Relaxed structures: amorphous In60Ge28Sn12 oxide

A learned potential made each cell by melting and quenching, and DFT then relaxed it at 0 K.

A cell of the glass, with its volume free (Ge11In22O63Sn4), relaxed in r2SCAN+rVV10:
100
Lattice="10.9505 0 0 0 10.9505 0 0 0 10.9505" pbc="T T T"
O 7.511 6.933 0.035
O 7.294 9.735 0.167
O 10.653 6.777 0.335
In 9.043 8.452 0.331
O 0.017 9.47 0.632
O 5.138 4.988 0.809
In 5.365 9.827 0.897
Ge 1.637 3.057 0.992
Ge 10.084 5.236 0.977
O 4.844 7.627 1.05
O 1.09 1.429 1.105
O 5.828 0.923 1.262
Ge 7.586 1.379 1.253
O 7.316 3.204 1.317
In 5.057 2.979 1.45
O 0.428 4.218 1.546
Sn 6.477 6.261 1.539
O 9.187 0.67 1.58
O 2.092 8.037 1.772
O 3.033 3.171 2.086
O 8.841 5.461 2.184
Ge 3.727 7.991 2.368
O 9.324 8.311 2.376
In 0.395 8.798 2.717
O 4.319 9.625 2.785
O 6.538 7.868 2.855
O 6.389 5.164 3.232
O 7.529 1.61 3.275
In 8.19 3.91 3.39
Ge 8.074 8.317 3.541
O 4.945 2.37 3.626
O 3.806 6.819 3.673
In 9.386 0.695 3.807
O 10.001 2.709 3.944
O 0.224 10.575 3.85
In 2.949 2.858 4.149
O 0.269 7.227 4.095
O 7.981 9.951 4.092
O 1.331 4.268 4.281
Ge 6.323 1.859 4.581
In 5.774 6.604 4.597
In 2.085 6.307 4.796
O 2.363 9.225 4.845
In 4.252 10.23 4.827
O 2.69 0.914 4.894
O 8.074 7.161 4.865
Ge 10.858 3.712 5.131
O 7.173 3.284 5.184
Ge 1.383 10.648 5.211
O 3.657 4.5 5.258
O 9.48 4.856 5.26
O 5.911 0.4 5.465
O 5.479 8.495 5.618
Sn 9.943 6.863 5.731
O 8.858 0.775 5.933
In 7.797 9.954 6.154
O 9.699 8.77 6.326
O 5.947 5.571 6.411
O 0.756 6.147 6.405
O 0.412 2.909 6.635
O 3.437 6.923 6.553
Ge 4.569 4.497 6.713
O 0.672 10.931 6.764
In 7.738 4.44 6.878
O 5.331 2.916 7.113
Ge 4.579 8.165 7.133
O 3.69 9.692 7.283
O 8.805 6.187 7.46
In 9.874 1.588 7.555
O 6.944 9.326 7.875
In 10.718 9.426 8.036
O 8.331 2.941 8.091
O 3.501 4.576 8.136
In 2.08 6.366 8.064
O 3.069 1.742 8.379
O 5.194 7.464 8.605
Ge 4.821 2.205 8.652
Sn 1.55 3.163 8.699
O 0.742 4.914 8.749
In 7.273 7.265 8.769
O 0.716 7.757 8.79
O 5.267 0.516 8.897
O 9.477 10.87 8.942
O 6.601 5.181 8.986
Sn 3.258 10.683 8.954
In 10.15 6.213 9.176
O 9.129 8.132 9.24
O 0.106 1.99 9.269
In 7.364 10.768 9.312
O 1.369 10.27 9.398
In 4.589 5.553 9.852
O 2.901 6.741 9.948
In 7.58 3.585 10.004
O 5.29 3.088 10.058
O 7.837 1.521 10.399
O 9.363 4.617 10.42
O 2.465 3.478 10.456
In 1.731 8.383 10.63
O 3.657 9.767 10.648
In 10.718 0.505 10.79

A cell of the glass, with its volume free (Ge10In22O61Sn4), relaxed in r2SCAN+rVV10:
97
Lattice="10.8219 0 0 0 10.8219 0 0 0 10.8219" pbc="T T T"
O 2.51 0.809 0.387
Sn 3.364 4.859 0.379
O 7.433 5.395 0.484
O 5.344 10.615 0.725
O 0.062 6.626 0.998
O 4.969 6.052 1.081
O 7.511 8.231 1.078
O 10.686 3.966 1.291
In 5.461 1.948 1.45
In 3.189 7.801 1.456
O 8.072 1.192 1.553
O 3.819 3.375 1.631
In 8.664 3.262 1.801
O 2.384 5.826 2.021
O 6.627 3.583 2.143
Ge 6.358 5.389 2.052
In 9.182 7.405 2.051
In 6.142 9.335 2.131
Ge 0.605 5.376 2.255
O 2.097 9.323 2.268
In 2.53 0.562 2.446
O 9.996 9.128 2.7
O 4.61 8.233 2.899
O 7.82 5.991 2.977
In 9.168 0.157 3.07
O 4.728 0.983 3.223
O 0.462 0.663 3.252
O 10.442 6.321 3.43
In 3.34 4.529 3.529
O 5.294 5.421 3.558
O 7.341 9.888 3.625
O 9.497 3.251 3.671
O 1.251 4.385 3.719
O 2.648 2.157 3.892
In 0.787 9.247 4.005
In 0.547 2.491 4.293
In 9.127 5.091 4.493
O 8.249 1.145 4.753
Ge 4.201 1.896 4.85
O 3.027 6.414 4.862
Sn 4.145 8.137 4.867
Ge 6.766 0.064 4.994
O 2.615 9.517 5.022
O 4.399 3.686 5.194
O 5.271 9.847 5.341
O 9.937 10.016 5.331
O 5.965 7.252 5.404
Sn 5.768 5.252 5.518
O 5.847 1.525 5.563
O 0.402 7.833 5.716
O 7.642 4.797 5.921
O 0.212 1.924 6.246
O 10.438 5.069 6.189
In 1.456 6.043 6.19
O 3.313 1.459 6.366
Ge 9.919 8.699 6.484
In 9.313 0.857 6.599
O 7.387 10.377 6.67
O 8.555 7.65 6.88
In 3.404 10.314 6.864
O 4.161 8.401 7.024
In 6.475 8.504 6.994
O 4.627 5.715 7.206
O 2.53 3.95 7.478
In 8.964 5.54 7.537
In 6.303 1.349 7.681
In 1.599 2.114 7.75
O 5.739 3.329 7.725
Ge 4.197 4.151 7.905
O 10.147 9.843 7.877
O 1.787 6.877 8.056
O 8.272 1.733 8.218
O 2.076 0.128 8.412
O 4.889 0.081 8.432
O 7.252 5.767 8.616
In 3.785 7.277 8.673
O 5.862 8.214 9.133
O 10.145 5.115 9.242
O 0.334 2.271 9.345
O 4.532 4.482 9.633
Ge 10.186 9.445 9.619
O 7.238 10.313 9.634
In 6.778 4.085 9.739
O 9.526 7.824 9.704
In 0.755 6.604 9.847
Ge 5.484 9.968 9.834
In 7.507 7.2 10.122
O 1.044 9.057 10.111
O 3.713 9.235 10.084
Ge 2.292 10.358 10.064
Ge 10.747 3.713 10.219
Sn 8.233 1.145 10.258
O 6.348 2.141 10.321
O 1.602 4.531 10.296
O 8.91 3.094 10.507
O 2.919 6.78 10.489
O 9.83 10.815 10.578

A cell of the glass, with its volume free (Ge10In22O63Sn5), relaxed in r2SCAN+rVV10:
100
Lattice="10.8862 0 0 0 10.8862 0 0 0 10.8862" pbc="T T T"
O 1.202 4.954 0.005
O 7.668 8.752 0.059
O 9.213 3.372 0.474
Sn 9.768 1.281 0.648
Ge 2.361 7.974 0.702
In 4.532 9.969 0.7
In 6.337 2.15 0.929
In 4.883 5.368 0.994
In 7.977 6.815 0.993
O 9.905 10.129 0.982
O 7.881 0.827 1.218
O 4.721 3.398 1.286
In 10.487 5.001 1.25
O 3.199 6.589 1.394
O 2.03 2.518 1.748
O 2.707 9.392 1.731
O 5.068 0.733 1.772
Sn 7.809 9.788 1.828
O 0.768 7.297 1.979
O 5.868 8.94 2.159
O 6.386 6.155 2.309
O 8.824 8.103 2.502
O 10.284 1.868 2.593
O 9.002 5.491 2.636
In 3.864 2.095 2.695
O 7.247 2.912 2.771
O 0.762 4.431 2.891
Ge 10.471 8.015 3.097
In 2.172 6.061 3.18
Ge 0.997 2.393 3.259
O 4.128 5.438 3.446
Sn 7.363 4.716 3.515
In 5.05 7.414 3.508
O 0.126 9.634 3.558
O 7.891 10.457 3.68
In 2.472 9.868 3.814
O 2.164 1.07 3.867
In 8.486 1.621 3.988
O 2.984 7.871 4.189
O 4.469 2.719 4.525
O 10.795 7.031 4.536
In 10.644 4.915 4.682
O 4.33 10.5 4.708
O 0.742 2.993 4.948
O 8.712 3.908 4.92
O 6.219 5.221 5.03
In 6.353 10.066 5.038
O 6.097 7.98 5.236
O 9.924 0.82 5.281
O 6.79 1.344 5.289
In 3.917 4.534 5.348
O 1.949 5.518 5.305
Ge 10.584 10.146 5.275
In 3.728 1.259 5.843
O 1.312 9.652 5.845
O 9.378 8.996 5.89
In 1.754 7.49 6.01
O 8.471 6.395 6.539
O 2.895 3.027 6.623
Sn 6.363 6.466 6.616
O 10.632 4.442 6.749
Ge 1.148 3.226 6.918
Ge 7.015 1.312 7.025
Sn 8.634 4.167 6.984
O 4.503 5.594 7.088
Ge 9.475 7.753 7.106
O 6.982 10.435 7.176
O 0.54 1.631 7.437
O 8.404 2.247 7.429
O 3.48 0.1 7.607
O 5.416 1.859 7.635
O 0.162 7.11 7.569
O 6.847 4.71 7.68
O 2.845 7.983 7.666
O 6.035 7.652 8.226
O 1.483 4.029 8.522
In 5.162 3.836 8.592
O 8.849 8.421 8.597
Ge 10.692 0.954 8.849
In 4.145 6.941 8.817
In 2.228 9.596 8.758
O 0.225 10.125 8.773
O 9.246 4.533 8.916
Ge 4.288 0.807 9.03
In 6.987 9.36 8.98
In 0.246 5.622 9.121
O 9.109 0.859 9.595
O 3.887 2.46 9.582
O 5.692 10.823 9.819
O 6.797 2.877 9.879
O 4.27 5.215 9.896
Ge 8.08 4.046 10.14
O 3.099 0.021 10.171
O 1.247 8.104 10.225
O 0.549 1.686 10.348
In 10.106 8.781 10.284
O 3.843 8.284 10.439
In 2.127 3.136 10.48
O 7.065 5.328 10.789
O 9.803 6.607 10.762

A cell of the glass, with its volume free (Ge10In22O61Sn4), relaxed in r2SCAN+rVV10:
97
Lattice="10.7166 0 0 0 10.7166 0 0 0 10.7166" pbc="T T T"
O 4.308 2.272 0.168
O 0.886 5.887 0.197
O 5.281 7.639 0.166
Sn 7.403 0.926 0.347
O 1.826 2.481 0.326
O 3.056 0.067 0.532
O 0.372 10.539 0.653
In 5.392 3.873 0.9
O 3.744 5.248 0.854
In 7.262 7.263 0.925
O 5.685 0.093 0.984
O 0.033 8.053 1.092
O 7.291 2.806 1.188
Sn 1.825 9.319 1.328
O 8.372 10.076 1.33
O 10.19 4.492 1.663
Ge 10.66 6.351 1.742
O 9.951 1.898 1.815
O 6.466 5.467 1.81
In 3.159 1.891 1.988
In 4.464 6.746 2.126
O 8.873 6.546 2.337
In 8.12 4.309 2.479
O 3.462 8.642 2.49
O 6.382 8.03 2.648
Ge 0.107 3.123 2.71
O 4.645 3.14 2.705
In 9.83 10.58 2.704
In 5.406 9.916 2.785
O 1.73 2.899 3.147
O 1.025 9.635 3.216
O 0.884 6.391 3.25
O 3.79 0.538 3.537
O 6.799 0.814 3.686
In 8.034 7.643 4.031
O 9.834 3.813 4.074
O 3.693 6.585 4.148
In 2.102 8.095 4.216
In 5.605 2.424 4.307
O 10.124 1.101 4.376
O 7.25 3.878 4.506
O 8.571 9.602 4.461
O 5.671 9.537 4.807
In 0.082 5.465 5.102
Ge 7.197 10.507 5.163
Ge 3.579 0.323 5.255
O 6.576 6.87 5.262
O 4.601 4.033 5.389
O 9.507 7.042 5.406
Ge 0.351 0.575 5.726
In 8.857 2.775 5.727
Sn 3.141 5.44 5.687
O 2.086 1.17 5.812
O 3.269 9.389 5.832
O 1.635 4.208 5.933
Sn 6.204 5.092 5.894
O 1.601 6.916 5.918
O 4.843 1.26 6.028
O 7.557 1.237 6.212
O 0.677 9.696 6.322
In 5.229 8.21 6.427
O 9.624 4.493 6.747
O 10.446 1.792 6.85
O 4.588 6.13 6.909
O 6.774 9.669 6.922
In 10.392 7.97 7.032
O 6.994 3.832 7.188
In 1.559 2.719 7.406
In 6.067 0.822 7.799
In 2.384 9.796 7.893
O 6.507 7.328 8.082
O 9.107 9.214 8.088
O 4.068 8.557 8.322
Ge 9.932 4.769 8.458
O 10.607 6.381 8.511
Ge 7.467 8.731 8.523
O 4.139 0.428 8.731
O 3.126 3.102 8.696
O 1.606 0.891 8.843
O 0.886 8.6 8.815
Ge 6.995 3.839 8.941
O 2.615 6.009 8.9
O 0.378 3.587 9.067
In 4.668 6.588 9.122
O 6.708 2.138 9.302
O 6.668 10.092 9.425
O 8.526 4.51 9.492
O 5.738 4.798 9.647
Ge 1.429 7.11 9.673
O 9.016 0.823 9.833
Ge 3.12 1.571 9.755
O 8.272 7.907 10.036
In 4.659 9.589 10.248
In 2.329 4.39 10.291
In 9.704 9.423 10.272
In 0.012 1.738 10.403
O 2.598 8.085 10.671

A cell of the glass, with its volume free (Ge11In22O63Sn4), relaxed in r2SCAN+rVV10:
100
Lattice="10.8417 0 0 0 10.8417 0 0 0 10.8417" pbc="T T T"
O 7.19 1.07 0.052
Ge 1.121 1.893 0.117
O 3.316 5.953 0.141
O 2.569 8.601 0.08
Ge 6.77 8.062 0.297
O 5.415 9.195 0.363
O 6.214 6.426 0.634
In 10.777 10.092 0.619
O 2.444 3.092 0.701
Sn 8.93 1.779 0.892
O 5.426 3.746 0.878
In 7.458 4.688 1.036
O 10.512 8.05 1.014
O 4.279 0.811 1.202
O 1.059 5.337 1.207
O 1.535 0.464 1.296
O 10.797 2.745 1.505
In 1.704 7.387 1.507
O 7.69 8.611 1.691
O 9.276 5.504 1.826
In 6.125 10.548 1.782
O 9.326 0.104 1.919
In 4.645 5.503 2.007
Ge 10.651 4.424 2.056
O 8.305 3.023 2.334
In 9.163 7.39 2.691
O 3.284 6.902 2.774
In 2.985 0.4 2.883
O 6.388 4.887 3.011
O 6.999 0.77 3.262
O 4.724 10.09 3.4
In 6.615 2.897 3.526
O 0.564 7.276 3.456
O 3.367 4.434 3.613
O 2.104 9.405 3.578
O 4.681 1.949 3.797
O 0.274 4.246 3.765
In 8.769 10.822 4.039
O 5.802 7.294 4.098
O 9.552 8.856 4.064
O 2.23 1.88 4.185
In 1.832 5.746 4.182
In 3.984 8.271 4.237
Ge 0.489 9.159 4.31
O 0.04 0.126 4.379
In 0.269 2.25 4.492
O 8.46 6.245 4.533
Ge 3.547 3.007 4.596
In 5.68 0.332 5.196
Ge 6.795 6.471 5.203
O 9.274 1.981 5.516
O 6.496 2.327 5.517
O 7.462 10.15 5.526
O 3.054 6.774 5.617
O 0.587 8.506 5.959
O 4.524 9.276 5.975
In 9.712 6.721 6.119
O 6.291 5.057 6.208
O 0.686 5.682 6.165
O 3.441 3.455 6.299
O 7.388 7.488 6.635
O 0.805 2.204 6.71
In 7.696 3.344 6.748
O 4.136 0.838 6.845
Ge 1.957 6.593 6.984
Ge 10.088 1.47 7.068
Ge 3.603 10.031 7.223
O 9.997 10.582 7.29
O 8.85 5.06 7.425
In 8.018 9.467 7.397
O 1.874 10.451 7.367
In 4.693 4.529 7.669
O 9.722 8.052 7.736
Ge 0.483 9.273 7.712
In 2.587 1.959 7.788
O 7.251 0.418 8.013
O 9.188 2.514 8.145
O 1.778 7.937 8.092
O 2.799 5.634 8.211
In 7.273 6.403 8.43
O 6.444 3.14 8.51
O 5.281 6.271 8.657
O 4.179 9.314 8.725
O 3.517 3.47 9.143
Ge 6.616 1.46 9.208
Sn 9.741 4.271 9.163
O 0.33 5.766 9.357
O 4.91 1.121 9.532
In 3.659 7.384 9.459
O 0.094 9.322 9.5
O 0.688 3.256 9.633
O 7.641 8.291 9.577
O 2.296 1.097 9.738
In 9.966 7.471 9.851
O 8.575 5.858 9.962
Sn 1.991 4.737 10.128
O 10.391 1.077 10.443
In 3.566 10.348 10.477
O 8.616 3.427 10.59
Sn 4.227 2.495 10.835
